Relaxed structures from a DFT study of these cases:
- an O vacancy with added S near the interface of amorphous HfO2 on amorphous In2O3
- an O vacancy near the interface of amorphous HfO2 on amorphous In2O3

They can include metastable forms and reference structures, such as a clean host or a free molecule. Learned potentials proposed many of the starting structures, and made any amorphous part.

A periodic cell (Hf40In52O157S, charge +2), relaxed in r2SCAN:
250
Lattice="11 0 0 0 11 0 0 0 26.2338" pbc="T T T"
O 10.86 9.5 0.022
Hf 7.703 8.154 0.233
Hf 5.581 5.478 0.336
O 9.506 7.154 0.269
O 5.828 9.477 0.28
O 10.987 4.571 0.425
O 3.886 6.447 0.525
In 9.817 0.253 0.637
O 1.05 0.824 0.599
In 1.794 5.699 0.597
O 7.717 0.896 0.751
O 2.716 3.689 1.002
O 2.784 9.67 1.151
In 5.724 0.347 1.419
In 0.762 2.908 1.433
In 4.314 8.284 1.424
O 3.773 1.276 1.611
O 6.503 7.176 1.648
O 8.657 9.351 1.677
O 9.902 1.993 1.909
In 10.713 8.33 1.913
In 7.924 2.861 2.056
O 5.577 4.6 2.108
O 1.5 7.244 2.094
In 2.127 0.15 2.487
O 6.099 2.016 2.669
In 4.192 3.06 2.717
O 1.008 4.742 2.91
O 8.23 4.686 3.121
O 0.198 10.177 3.083
O 5.626 10.152 3.244
O 1.365 1.947 3.311
O 4.269 7.467 3.398
In 7.494 9.168 3.352
In 6.453 5.948 3.466
In 10.151 5.337 3.624
In 2.365 6.42 3.791
O 10.011 7.456 3.75
In 10.292 1.416 3.937
O 8.256 1.956 4.095
O 3.504 4.492 4.185
O 7.142 7.571 4.527
O 2.681 10.533 4.521
In 6.344 0.922 4.587
O 4.341 1.965 4.663
In 1.585 3.584 4.676
O 10.434 3.417 4.809
In 4.242 9.02 4.852
In 0.79 9.551 5.037
O 7.906 10.404 4.96
O 2.242 8.02 5.287
In 8.255 3.602 5.434
O 6.387 4.998 5.414
O 1.284 5.57 5.565
O 10.741 0.445 5.711
O 9.211 5.486 5.683
In 8.942 7.514 5.666
In 4.799 3.674 5.824
In 3.214 0.829 6.153
O 6.699 2.38 6.224
O 5.107 10.652 6.179
O 1.855 2.532 6.468
O 10.373 8.861 6.492
O 4.614 7.878 6.634
In 9.019 10.541 6.671
In 10.762 4.876 6.963
In 2.621 6.701 6.99
In 5.999 6.304 7.14
O 4.166 5.153 7.248
O 7.559 7.85 7.226
O 4.236 2.285 7.478
O 9.684 3.053 7.466
In 0.349 1.547 7.551
O 1.904 10.846 7.65
In 6.034 1.332 7.884
In 5.736 9.3 7.87
O 1.552 4.973 8.126
O 7.429 10.733 8.067
O 10.109 6.41 8.268
O 10.157 0.054 8.422
In 2.958 3.563 8.493
O 7.294 5.115 8.575
O 1.751 7.659 8.628
In 0.418 9.242 8.579
O 4.737 10.919 9.04
In 8.31 7.085 9.053
O 5.83 7.603 9.119
In 8.738 3.451 9.333
O 1.545 2.111 9.387
In 2.703 0.293 9.635
O 6.67 2.324 9.625
In 0.69 6.03 9.683
O 9.584 8.806 9.689
In 8.655 10.768 9.99
O 4.07 4.092 10.146
In 6.06 4.424 10.137
O 10.432 4.363 10.081
O 1.376 9.931 10.49
O 9.381 1.751 10.638
O 6.769 9.993 10.797
In 5.633 0.763 10.894
In 0.406 2.831 11.079
O 7.921 7.195 11.149
In 5.843 7.991 11.134
O 7.836 4.21 11.279
O 3.65 0.961 11.427
O 0.476 7.121 11.44
O 1.681 4.698 11.475
O 5.708 5.83 11.721
In 9.662 8.223 11.756
In 3.659 5.194 11.921
O 3.682 7.447 11.94
In 1.944 8.618 11.977
O 9.053 10.252 12.125
In 8.333 2.547 12.387
O 6.75 1.192 12.57
O 1.007 1.541 12.735
In 0.193 5.449 12.839
In 7.627 5.743 12.779
O 10.262 3.616 12.872
In 3.108 2.017 13.147
O 4.533 3.485 13.13
O 5.902 8.746 13.126
O 0.143 8.956 13.278
In 10.596 10.977 13.282
O 9.439 6.749 13.363
In 7.276 10.312 13.357
O 3.015 9.167 13.767
O 9.291 1.578 14.023
O 7.31 3.792 14.143
O 3.834 5.77 14.061
Hf 4.388 7.746 14.077
O 1.656 3.813 14.175
O 6.424 6.333 14.479
Hf 0.157 2.614 14.629
O 0.682 6.3 14.69
O 3.751 0.884 14.81
Hf 5.34 4.365 14.773
O 8.747 9.315 14.897
Hf 10.38 7.907 14.988
O 0.524 0.513 15.11
O 7.022 0.46 15.238
In 2.292 10.421 15.254
Hf 2.323 5.37 15.501
Hf 8.057 2.412 15.571
O 9.777 3.769 15.655
O 5.436 8.415 15.779
O 1.03 8.734 15.785
O 3.608 3.792 15.949
O 3.136 7.164 16.05
O 6.004 2.807 16.179
O 9.075 6.649 16.186
Hf 5.165 0.953 16.321
Hf 7.021 6.983 16.393
O 9.293 1.143 16.605
O 0.978 2.416 16.586
O 5.648 5.461 16.66
Hf 8.297 10.366 16.659
S 4.557 9.401 16.777
Hf 9.401 4.891 17.278
O 10.2 9.78 17.279
O 8.056 3.42 17.449
O 1.728 5.022 17.382
Hf 2.153 8.302 17.394
O 7.389 8.665 17.402
Hf 0.147 0.736 17.459
O 1.841 10.44 17.522
O 6.58 0.297 17.695
O 3.79 1.199 17.721
Hf 2.595 3.096 17.678
Hf 6.256 4.163 18.011
O 0.513 7.34 18.101
O 7.593 5.824 18.179
O 4.432 3.544 18.538
O 10.571 4.459 18.786
O 1.484 1.587 18.963
O 8.491 10.215 18.98
O 10.071 1.523 19.08
Hf 10.116 8.689 19.058
Hf 6.494 9.764 19.052
O 5.793 7.888 19.349
O 2.799 9.017 19.318
Hf 2.906 0.107 19.401
Hf 1.181 5.785 19.404
O 3.093 6.374 19.466
O 2.122 3.856 19.634
O 8.917 7.381 19.877
O 4.852 10.57 19.973
Hf 0.204 2.916 20.143
O 6.148 4.548 20.081
Hf 7.088 6.501 20.268
O 10.68 10.04 20.337
Hf 8.862 0.64 20.461
Hf 4.12 3.656 20.527
Hf 3.989 7.745 20.48
O 7.167 1.833 20.605
O 0.4 7.494 20.585
O 3.727 1.694 20.72
O 7.105 10.267 21.065
O 0.284 4.937 21.17
O 8.44 5.191 21.247
O 9.548 2.539 21.348
O 1.996 10.778 21.29
O 5.432 6.748 21.523
Hf 5.596 0.772 21.555
Hf 7.453 3.54 21.829
Hf 0.925 9.113 21.794
O 3.198 4.729 21.945
Hf 9.867 6.581 21.873
O 1.076 2.482 21.986
O 7.787 7.608 22.047
O 5.367 2.882 22.148
O 2.777 8.048 22.062
O 9.266 0.167 22.375
O 10.015 8.572 22.645
O 4.245 10.981 22.779
Hf 2.439 1.086 22.877
Hf 8.011 9.596 22.907
Hf 1.312 4.468 23.011
O 6.448 4.839 23.151
O 0.667 6.505 23.157
Hf 10.201 1.821 23.303
Hf 6.439 6.849 23.415
O 6.768 0.351 23.533
O 8.181 2.813 23.521
Hf 4.429 4.415 23.606
O 6.132 8.873 23.653
O 0.772 0.626 23.841
O 2.99 2.848 23.817
O 9.249 6.299 23.905
O 1.169 9.063 23.86
O 10.742 3.693 23.993
O 4.54 6.448 23.985
Hf 2.617 7.318 24.044
O 2.487 5.237 24.494
Hf 5.012 10.329 24.573
Hf 10.462 7.908 24.7
O 8.562 9.028 24.808
O 3.11 0.452 24.905
O 3.522 8.926 24.949
O 9.34 1.155 25.032
Hf 7.413 1.807 25.12
In 9.402 4.783 25.361
O 6.888 6.566 25.421
O 4.999 3.888 25.486
O 5.474 1.144 25.611
O 1.252 7.353 25.617
Hf 1.782 10.102 25.62
In 3.553 2.266 25.893
O 7.827 3.633 26.209

A periodic cell (Hf40In52O157S, charge +4), relaxed in r2SCAN:
250
Lattice="11 0 0 0 11 0 0 0 26.2338" pbc="T T T"
O 7.792 3.75 0.006
Hf 7.745 8.158 0.229
Hf 5.768 5.403 0.327
O 9.567 7.198 0.29
O 5.856 9.454 0.271
O 0.1 4.567 0.358
In 1.918 5.69 0.459
O 4.041 6.37 0.45
In 9.822 0.292 0.63
O 1.046 0.813 0.619
O 7.704 0.979 0.731
O 2.767 3.689 0.985
O 2.817 9.651 1.127
In 4.317 8.228 1.338
In 5.733 0.333 1.424
In 0.794 2.918 1.441
O 3.785 1.269 1.599
O 6.625 7.079 1.585
O 8.669 9.424 1.63
O 9.904 2.033 1.924
In 10.774 8.311 1.884
O 1.575 7.184 1.993
In 7.905 2.861 2.082
O 5.639 4.545 2.106
In 2.138 0.138 2.476
O 6.107 1.976 2.706
In 4.223 3.042 2.713
O 0.97 4.692 2.905
O 0.243 10.119 3.045
O 8.21 4.672 3.188
O 5.639 10.146 3.242
O 1.354 1.928 3.316
O 4.349 7.417 3.333
In 7.537 9.225 3.32
In 6.358 5.997 3.463
In 10.147 5.351 3.617
In 2.397 6.383 3.707
O 10.02 7.462 3.702
In 10.289 1.469 3.97
O 8.253 1.967 4.128
O 3.521 4.495 4.141
O 7.124 7.621 4.463
O 2.699 10.532 4.507
In 6.339 0.917 4.638
In 1.619 3.571 4.646
O 4.341 1.977 4.677
In 4.273 9.012 4.796
O 10.436 3.443 4.912
In 0.801 9.539 5.007
O 7.909 10.406 4.973
O 2.275 8.005 5.168
In 8.151 3.693 5.347
O 6.342 5.035 5.406
O 1.292 5.582 5.493
In 8.896 7.554 5.598
O 10.744 0.437 5.703
O 9.195 5.534 5.673
In 4.787 3.664 5.845
In 3.227 0.83 6.146
O 5.109 10.644 6.154
O 6.694 2.406 6.274
O 1.876 2.543 6.442
O 10.362 8.844 6.465
O 4.592 7.885 6.625
In 9.014 10.553 6.676
In 10.78 4.79 6.812
In 2.619 6.696 6.877
O 4.116 5.161 7.191
In 5.953 6.307 7.17
O 7.53 7.874 7.174
In 0.359 1.579 7.543
O 4.226 2.285 7.53
O 1.914 10.868 7.617
O 9.805 3.091 7.651
In 5.703 9.344 7.841
In 6.058 1.411 8.006
O 1.495 4.964 8.071
O 7.434 10.765 8.119
O 10.158 0.072 8.408
O 1.627 7.662 8.433
In 2.951 3.607 8.518
O 9.812 5.954 8.454
In 0.452 9.348 8.497
O 7.194 5.146 8.605
In 8.181 7.184 9.048
O 5.886 7.692 9.146
O 4.762 10.899 9.08
O 1.543 2.118 9.364
In 9.03 3.964 9.394
In 0.62 6.137 9.505
In 2.751 0.339 9.595
O 9.633 8.744 9.607
O 6.471 2.273 9.847
O 4.063 4.441 10.032
In 8.676 10.823 9.972
In 6.085 4.355 10.198
O 1.421 9.928 10.365
O 10.726 4.496 10.524
O 9.392 1.831 10.597
O 6.728 10.013 10.977
In 5.544 0.774 11.051
In 0.412 2.593 11.125
O 7.924 7.253 11.179
In 5.848 7.977 11.196
O 7.938 4.251 11.268
O 3.559 1.096 11.419
O 0.654 7.002 11.373
In 9.755 8.155 11.663
O 5.788 5.825 11.782
In 1.943 8.621 11.841
O 1.985 4.088 11.892
In 3.74 5.223 11.958
O 3.738 7.472 11.972
O 9.13 10.221 12.001
In 8.347 2.524 12.366
In 0.25 5.245 12.639
O 6.741 1.18 12.735
O 0.929 1.392 12.838
In 7.659 5.748 12.835
O 10.264 3.476 12.969
In 2.951 2.309 13.066
O 4.639 3.517 13.167
O 9.523 6.63 13.246
O 0.162 8.87 13.171
In 7.339 10.245 13.194
O 5.921 8.724 13.296
In 10.5 10.848 13.415
O 2.883 9.245 13.572
O 9.181 1.472 14.042
O 3.908 5.839 14.093
Hf 4.268 7.897 14.067
O 7.341 3.814 14.176
O 1.636 3.716 14.4
O 0.82 6.267 14.441
O 6.53 6.384 14.623
O 3.598 1.032 14.729
Hf 0.109 2.519 14.689
O 8.966 9.405 14.746
Hf 5.39 4.395 14.803
Hf 10.45 7.729 14.842
In 2.221 10.398 15.134
O 0.457 0.433 15.217
Hf 2.356 5.384 15.445
O 6.989 0.436 15.563
Hf 8.019 2.377 15.577
O 4.369 9.615 15.559
O 9.765 3.723 15.656
O 0.94 8.644 15.795
O 3.664 3.863 15.967
O 3.176 7.313 15.978
Hf 4.984 0.887 16.111
O 5.961 2.725 16.174
O 9.146 6.578 16.155
Hf 7.117 6.898 16.51
Hf 8.478 10.357 16.526
O 9.405 1.169 16.573
O 1.009 2.393 16.658
O 5.699 5.42 16.745
S 4.739 8.818 16.93
O 7.522 8.712 17.197
Hf 9.462 4.81 17.277
O 1.722 5.055 17.319
O 2.001 10.395 17.376
Hf 0.23 0.719 17.486
O 8.073 3.347 17.461
Hf 2.071 8.27 17.457
O 10.232 9.822 17.491
Hf 2.656 3.128 17.624
O 5.438 10.143 17.552
O 3.819 1.248 17.654
Hf 6.306 4.116 18.045
O 0.389 7.245 18.057
O 7.742 5.756 18.225
O 4.487 3.515 18.548
O 7.977 10.898 18.596
O 10.63 4.423 18.801
O 1.571 1.526 19.015
O 5.716 7.657 19.014
Hf 10.078 8.55 19.046
O 10.155 1.54 19.077
O 2.937 6.762 19.107
Hf 6.689 9.485 19.168
Hf 2.983 0.104 19.351
Hf 1.21 5.767 19.36
O 2.334 9.145 19.467
O 2.202 3.876 19.587
O 8.252 8.082 19.605
O 6.146 4.554 20.116
O 4.806 10.036 20.132
Hf 0.28 2.904 20.151
Hf 7.051 6.525 20.304
Hf 3.981 8.01 20.31
O 10.453 9.999 20.282
Hf 8.859 0.71 20.368
Hf 4.21 3.543 20.525
O 0.121 7.41 20.523
O 3.973 1.54 20.57
O 7.143 1.862 20.602
O 7.221 10.261 21.046
O 8.55 5.232 21.084
O 0.383 4.894 21.186
O 9.551 2.562 21.31
O 1.929 10.863 21.311
O 5.442 7.083 21.412
Hf 5.684 0.69 21.627
Hf 0.941 9.14 21.666
Hf 7.503 3.576 21.764
O 3.276 4.699 21.875
O 2.72 8.004 21.909
O 1.13 2.458 21.983
Hf 9.952 6.446 22.048
O 7.911 7.505 22.055
O 5.402 2.851 22.194
O 9.299 0.205 22.34
O 10.075 8.541 22.659
O 4.234 10.998 22.794
Hf 2.402 1.048 22.949
O 6.454 4.979 22.919
Hf 8.157 9.588 22.875
Hf 1.404 4.406 23.004
O 0.763 6.474 23.131
Hf 10.181 1.838 23.305
Hf 6.391 6.962 23.379
O 6.778 0.439 23.482
O 8.172 2.921 23.517
Hf 4.489 4.425 23.551
O 6.215 8.975 23.566
O 1.239 9.128 23.747
O 3.002 2.862 23.792
O 4.521 6.482 23.82
O 0.738 0.686 23.933
O 10.759 3.726 23.929
Hf 2.636 7.348 23.926
O 9.373 6.292 24.007
O 2.555 5.251 24.477
Hf 5.035 10.337 24.568
Hf 10.518 7.966 24.72
O 8.604 9.049 24.789
O 3.118 0.453 24.932
O 3.576 8.92 24.888
O 9.3 1.229 25.032
Hf 7.374 1.889 25.106
O 6.906 6.617 25.327
O 5.123 3.859 25.394
In 9.466 4.749 25.394
O 5.481 1.131 25.605
O 1.342 7.442 25.562
Hf 1.808 10.076 25.617
In 3.594 2.282 25.879
O 10.878 9.526 26.216

A periodic cell (Hf40In52O157S, charge +4), relaxed in r2SCAN:
250
Lattice="11 0 0 0 11 0 0 0 26.2338" pbc="T T T"
O 7.765 3.734 -0.001
O 10.83 9.519 0.018
Hf 7.702 8.163 0.239
Hf 5.709 5.412 0.314
O 9.514 7.194 0.321
O 5.818 9.464 0.266
O 0.05 4.553 0.392
In 1.867 5.676 0.511
O 3.982 6.37 0.463
In 9.775 0.287 0.641
O 1.016 0.799 0.655
O 7.667 0.979 0.736
O 2.744 3.683 0.991
O 2.783 9.644 1.155
In 4.295 8.23 1.336
In 5.707 0.337 1.419
In 0.776 2.894 1.435
O 3.768 1.274 1.603
O 6.556 7.101 1.586
O 8.637 9.433 1.635
O 9.881 2.029 1.926
In 10.753 8.326 1.897
O 1.549 7.2 2.021
In 7.886 2.869 2.068
O 5.628 4.551 2.096
In 2.128 0.143 2.491
O 6.094 1.982 2.705
In 4.214 3.05 2.708
O 0.986 4.701 2.894
O 0.222 10.133 3.071
O 8.203 4.684 3.171
O 5.615 10.159 3.246
O 1.344 1.934 3.319
O 4.337 7.424 3.337
In 7.51 9.245 3.322
In 6.335 6.015 3.449
In 10.148 5.341 3.581
In 2.394 6.401 3.718
O 10.03 7.447 3.694
In 10.28 1.467 3.967
O 8.25 1.988 4.122
O 3.529 4.511 4.139
O 7.133 7.625 4.451
O 2.702 10.55 4.514
In 6.345 0.941 4.631
In 1.63 3.576 4.633
O 4.34 2 4.675
In 4.274 9.031 4.781
O 10.445 3.455 4.895
In 0.817 9.558 5.016
O 7.927 10.432 4.954
O 2.285 8.024 5.182
In 8.153 3.723 5.318
O 6.346 5.064 5.392
O 1.323 5.589 5.498
In 8.928 7.562 5.557
O 10.765 0.46 5.709
O 9.21 5.54 5.665
In 4.794 3.691 5.835
In 3.245 0.852 6.143
O 5.124 10.674 6.131
O 6.697 2.45 6.255
O 1.895 2.564 6.439
O 10.386 8.854 6.462
O 4.626 7.91 6.599
In 9.044 10.562 6.657
In 10.808 4.793 6.791
In 2.653 6.712 6.875
In 5.991 6.338 7.144
O 7.583 7.905 7.137
O 4.154 5.186 7.202
In 0.391 1.596 7.546
O 4.249 2.302 7.528
O 1.945 10.887 7.621
O 9.845 3.1 7.653
In 5.754 9.386 7.786
In 6.096 1.45 7.989
O 1.53 4.972 8.069
O 7.467 10.809 8.06
O 10.195 0.086 8.403
O 9.872 5.957 8.424
O 1.673 7.683 8.435
In 2.994 3.632 8.516
In 0.499 9.371 8.494
O 7.242 5.173 8.599
In 8.273 7.2 8.981
O 5.932 7.708 9.063
O 4.805 10.92 9.06
O 1.597 2.138 9.369
In 9.054 3.967 9.383
In 0.661 6.153 9.491
In 2.801 0.354 9.591
O 9.691 8.763 9.597
O 6.524 2.327 9.821
O 4.112 4.451 10.044
In 8.729 10.855 9.953
In 6.13 4.409 10.2
O 1.466 9.953 10.375
O 10.74 4.52 10.519
O 9.448 1.865 10.584
O 6.867 10.101 10.841
In 5.623 0.795 11.012
In 0.475 2.627 11.121
O 7.998 7.229 11.106
In 6.011 8.072 11.061
O 7.965 4.281 11.278
O 3.636 1.096 11.412
O 0.683 7.031 11.352
In 9.793 8.186 11.653
O 5.811 5.885 11.847
O 3.851 7.515 11.81
In 2.014 8.617 11.819
O 1.991 4.151 11.908
In 3.758 5.226 11.952
O 9.205 10.245 12.017
In 8.414 2.553 12.351
In 0.229 5.272 12.587
O 6.789 1.24 12.705
O 0.996 1.408 12.815
In 7.685 5.772 12.841
O 10.307 3.476 12.98
In 3.024 2.215 13.107
O 6.14 8.825 13.102
O 4.609 3.551 13.188
O 9.529 6.673 13.241
O 0.245 8.863 13.18
In 7.491 10.389 13.297
In 10.622 10.848 13.393
O 3.022 9.131 13.55
Hf 4.575 7.857 13.782
O 9.219 1.448 14.023
O 7.35 3.871 14.215
O 3.892 5.938 14.161
O 1.695 3.633 14.42
O 0.81 6.226 14.391
O 6.473 6.521 14.586
O 3.759 0.818 14.655
Hf 0.128 2.486 14.709
Hf 5.381 4.409 14.825
Hf 10.491 7.736 14.846
O 9.064 9.393 14.781
In 2.331 10.262 15.111
O 0.586 0.407 15.194
Hf 2.304 5.321 15.402
O 7.068 0.392 15.51
Hf 8.06 2.378 15.58
O 9.769 3.722 15.642
O 4.48 9.15 15.552
O 1.076 8.507 15.793
O 3.684 3.924 15.964
Hf 5.072 0.842 16.147
O 9.15 6.614 16.149
O 5.999 2.691 16.18
O 3.239 7.117 16.445
Hf 7.129 6.912 16.492
O 9.457 1.128 16.55
Hf 8.543 10.331 16.572
O 0.933 2.422 16.69
O 5.782 5.371 16.704
S 4.499 8.085 16.767
O 7.189 8.823 17.028
Hf 9.485 4.806 17.285
O 1.605 5.077 17.259
O 2.108 10.365 17.27
O 3.654 1.466 17.373
Hf 0.331 0.684 17.495
O 8.114 3.312 17.469
O 10.325 9.742 17.493
Hf 2.604 3.189 17.626
Hf 1.928 8.272 17.649
O 5.212 10.656 17.859
Hf 6.339 4.086 18.053
O 0.264 7.213 18.121
O 7.752 5.73 18.206
O 4.46 3.609 18.519
O 8.089 10.749 18.596
O 10.594 4.351 18.83
Hf 3.35 0.123 18.993
O 1.681 1.447 18.985
Hf 6.505 9.544 19.048
O 10.223 1.434 19.091
O 5.65 7.661 19.081
Hf 9.983 8.556 19.123
O 2.785 6.813 19.204
Hf 1.102 5.737 19.428
O 2.42 9.275 19.425
O 8.14 8.067 19.47
O 2.163 3.875 19.586
O 6.144 4.538 20.11
Hf 0.313 2.811 20.157
Hf 7.002 6.552 20.303
O 4.787 9.981 20.282
Hf 8.859 0.661 20.386
O 4.098 1.516 20.37
Hf 3.924 8.027 20.404
O 10.367 9.971 20.368
Hf 4.211 3.538 20.503
O 7.144 1.845 20.587
O 0.028 7.391 20.558
O 7.202 10.255 20.995
O 8.517 5.222 21.09
O 0.348 4.865 21.211
O 9.562 2.521 21.294
O 5.378 7.022 21.444
O 1.758 10.827 21.532
Hf 5.667 0.661 21.598
Hf 7.482 3.563 21.748
Hf 0.854 9.145 21.78
O 3.246 4.662 21.871
O 1.119 2.447 22.018
O 7.862 7.508 22.018
O 2.648 8.011 21.968
Hf 9.9 6.417 22.085
O 5.361 2.836 22.165
O 9.259 0.194 22.376
O 10 8.52 22.717
O 4.207 0.078 22.81
O 6.428 4.95 22.932
Hf 8.084 9.591 22.876
Hf 2.331 1.023 23.016
Hf 1.375 4.393 23.026
O 0.713 6.457 23.155
Hf 10.146 1.825 23.326
Hf 6.358 6.938 23.38
O 6.762 0.397 23.485
O 8.144 2.889 23.498
Hf 4.454 4.41 23.545
O 6.143 8.953 23.539
O 2.973 2.867 23.824
O 1.151 9.102 23.843
O 10.716 3.725 23.939
O 4.49 6.465 23.851
O 9.297 6.283 24.032
Hf 2.586 7.327 23.981
O 0.684 0.709 24.058
O 2.522 5.241 24.49
Hf 4.992 10.336 24.558
Hf 10.458 7.957 24.759
O 8.535 9.047 24.802
O 3.526 8.916 24.904
O 3.09 0.436 24.974
O 9.259 1.23 25.051
Hf 7.34 1.883 25.101
O 6.859 6.622 25.339
O 5.099 3.853 25.395
In 9.434 4.737 25.407
O 5.453 1.128 25.595
O 1.277 7.388 25.601
Hf 1.76 10.086 25.656
In 3.578 2.286 25.88

A periodic cell (Hf40In52O157S, charge +3, net moment 1 μB), relaxed in r2SCAN:
250
Lattice="11 0 0 0 11 0 0 0 26.2338" pbc="T T T"
Hf 7.723 8.153 0.247
Hf 5.711 5.422 0.324
O 9.542 7.205 0.306
O 5.821 9.452 0.263
O 0.058 4.567 0.382
In 1.874 5.684 0.518
O 3.988 6.38 0.457
In 9.796 0.285 0.649
O 1.032 0.826 0.598
O 7.686 0.967 0.732
O 2.752 3.689 0.97
O 2.781 9.681 1.105
In 4.26 8.243 1.339
In 5.718 0.334 1.421
In 0.781 2.91 1.427
O 3.776 1.279 1.589
O 6.583 7.08 1.568
O 8.653 9.434 1.621
O 9.892 2.034 1.913
In 10.78 8.332 1.883
O 1.601 7.237 2.001
In 7.899 2.884 2.079
O 5.632 4.556 2.094
In 2.128 0.156 2.47
O 6.102 1.99 2.684
In 4.218 3.054 2.707
O 1.003 4.734 2.877
O 0.229 10.151 3.036
O 8.212 4.708 3.158
O 5.628 10.168 3.237
O 1.353 1.953 3.297
O 4.351 7.441 3.328
In 7.536 9.276 3.328
In 6.351 6.027 3.45
In 10.157 5.36 3.584
In 2.404 6.419 3.723
O 10.062 7.47 3.69
In 10.285 1.488 3.968
O 8.256 2.016 4.11
O 3.535 4.525 4.13
O 7.159 7.642 4.435
O 2.702 10.567 4.493
In 6.345 0.961 4.626
In 1.635 3.594 4.628
O 4.342 2.013 4.662
In 4.276 9.049 4.782
O 10.456 3.477 4.869
In 0.813 9.574 5.004
O 7.934 10.47 4.952
O 2.286 8.041 5.176
In 8.167 3.738 5.333
O 6.353 5.082 5.388
O 1.331 5.602 5.499
In 8.936 7.578 5.569
O 10.768 0.47 5.7
O 9.222 5.557 5.656
In 4.795 3.71 5.829
In 3.24 0.864 6.141
O 5.124 10.69 6.127
O 6.7 2.468 6.237
O 1.889 2.577 6.434
O 10.391 8.868 6.465
O 4.62 7.927 6.599
In 9.043 10.572 6.666
In 10.815 4.825 6.802
In 2.65 6.737 6.888
In 5.988 6.355 7.142
O 7.572 7.925 7.141
O 4.151 5.201 7.207
O 4.252 2.32 7.506
In 0.387 1.612 7.553
O 9.833 3.123 7.625
O 1.941 10.904 7.631
In 5.743 9.399 7.796
In 6.098 1.463 7.964
O 1.526 4.993 8.085
O 7.461 10.815 8.077
O 10.192 0.102 8.405
O 9.873 5.999 8.418
In 2.993 3.644 8.503
O 1.674 7.699 8.46
In 0.488 9.381 8.509
O 7.242 5.198 8.597
In 8.258 7.222 8.995
O 5.914 7.724 9.081
O 4.792 10.951 9.059
O 1.598 2.16 9.381
In 9.04 3.983 9.366
In 0.655 6.169 9.518
In 2.782 0.362 9.607
O 9.662 8.793 9.617
O 6.548 2.355 9.78
In 8.718 10.873 9.961
O 4.099 4.397 10.071
In 6.119 4.425 10.184
O 1.443 9.97 10.403
O 10.694 4.556 10.526
O 9.477 1.884 10.574
O 6.83 10.105 10.89
In 5.617 0.84 10.967
In 0.496 2.688 11.134
O 7.962 7.248 11.13
In 5.963 8.078 11.086
O 7.947 4.308 11.285
O 3.631 1.07 11.448
O 0.636 7.08 11.376
In 9.752 8.21 11.676
O 5.772 5.885 11.83
O 1.927 4.268 11.893
O 3.792 7.513 11.884
In 1.975 8.653 11.871
In 3.735 5.221 11.963
O 9.167 10.265 12.039
In 8.439 2.573 12.313
O 6.798 1.312 12.626
In 0.194 5.338 12.626
O 0.989 1.42 12.839
In 7.65 5.791 12.836
O 10.309 3.514 12.984
O 6.072 8.811 13.144
In 3.045 2.134 13.165
O 4.561 3.541 13.214
O 0.19 8.872 13.238
O 9.495 6.71 13.283
In 7.399 10.42 13.253
In 10.576 10.858 13.413
O 2.977 9.172 13.616
Hf 4.503 7.871 13.836
O 9.243 1.491 14.019
O 7.316 3.894 14.241
O 3.854 5.923 14.231
O 1.709 3.638 14.4
O 0.75 6.209 14.508
O 6.41 6.469 14.58
Hf 0.143 2.495 14.679
O 3.686 0.84 14.797
Hf 5.347 4.392 14.839
O 8.945 9.373 14.848
Hf 10.432 7.78 14.907
O 0.512 0.398 15.222
In 2.29 10.287 15.216
O 7.021 0.411 15.262
Hf 2.276 5.276 15.444
Hf 8.036 2.37 15.523
O 4.444 9.202 15.64
O 9.777 3.666 15.654
O 1.089 8.523 15.795
O 3.644 3.817 16.01
O 9.128 6.518 16.122
O 5.984 2.677 16.197
Hf 5.1 0.855 16.256
Hf 7.124 6.794 16.471
O 3.22 7.15 16.498
O 9.285 1.07 16.596
Hf 8.266 10.322 16.587
O 0.952 2.345 16.674
O 5.718 5.321 16.739
S 4.488 8.099 16.822
O 7.299 8.599 17.151
Hf 9.465 4.772 17.275
O 1.608 5.004 17.31
O 10.247 9.697 17.343
O 8.09 3.292 17.438
Hf 0.142 0.654 17.468
O 1.946 10.348 17.451
O 6.152 10.796 17.619
O 3.739 1.185 17.682
Hf 2.618 3.054 17.656
Hf 1.836 8.258 17.665
Hf 6.332 4.038 18.071
O 0.19 7.207 18.105
O 7.736 5.673 18.212
O 4.468 3.483 18.547
O 10.565 4.351 18.836
O 8.382 10.392 18.782
O 1.494 1.499 19.023
O 10.083 1.502 19.073
O 5.654 7.576 19.105
Hf 9.892 8.668 19.069
Hf 6.558 9.45 19.08
O 2.788 6.764 19.172
Hf 2.892 0.069 19.396
Hf 1.088 5.718 19.395
O 2.164 3.847 19.587
O 8.148 7.969 19.602
O 2.159 9.118 19.585
O 4.673 9.949 19.982
O 6.123 4.503 20.125
Hf 0.234 2.845 20.159
Hf 3.926 7.968 20.349
Hf 8.85 0.625 20.41
Hf 6.979 6.493 20.355
O 10.474 10.013 20.35
Hf 4.179 3.511 20.522
O 0.017 7.402 20.533
O 3.923 1.512 20.593
O 7.145 1.826 20.556
O 7.107 10.237 21.027
O 8.524 5.196 21.104
O 0.341 4.859 21.193
O 9.541 2.513 21.337
O 1.891 10.85 21.343
O 5.365 7.057 21.478
Hf 5.674 0.704 21.651
Hf 0.909 9.094 21.668
Hf 7.495 3.541 21.757
O 3.26 4.678 21.87
O 1.112 2.437 21.993
O 2.7 7.981 21.962
Hf 9.911 6.433 22.051
O 7.862 7.481 22.08
O 5.401 2.814 22.187
O 9.244 0.171 22.375
O 10.03 8.524 22.671
O 4.215 10.941 22.765
Hf 2.396 1.032 22.945
O 6.424 4.962 22.898
Hf 8.091 9.553 22.882
Hf 1.379 4.388 23.007
O 0.741 6.447 23.112
Hf 10.167 1.811 23.323
Hf 6.357 6.934 23.412
O 6.742 0.422 23.474
O 8.152 2.898 23.516
Hf 4.462 4.411 23.556
O 6.173 8.946 23.587
O 2.999 2.845 23.784
O 1.194 9.096 23.77
O 0.734 0.661 23.945
O 10.744 3.695 23.947
O 4.499 6.451 23.892
O 9.354 6.28 24.022
Hf 2.597 7.319 23.964
O 2.526 5.218 24.475
Hf 5.002 10.318 24.576
Hf 10.481 7.963 24.728
O 8.56 9.038 24.79
O 3.115 0.452 24.912
O 3.531 8.912 24.9
O 9.282 1.21 25.038
Hf 7.359 1.885 25.123
O 6.905 6.589 25.339
O 5.113 3.849 25.392
In 9.445 4.739 25.397
O 5.467 1.122 25.595
O 1.282 7.381 25.57
Hf 1.768 10.106 25.596
In 3.585 2.279 25.877
O 7.788 3.719 26.229
O 10.854 9.529 26.212
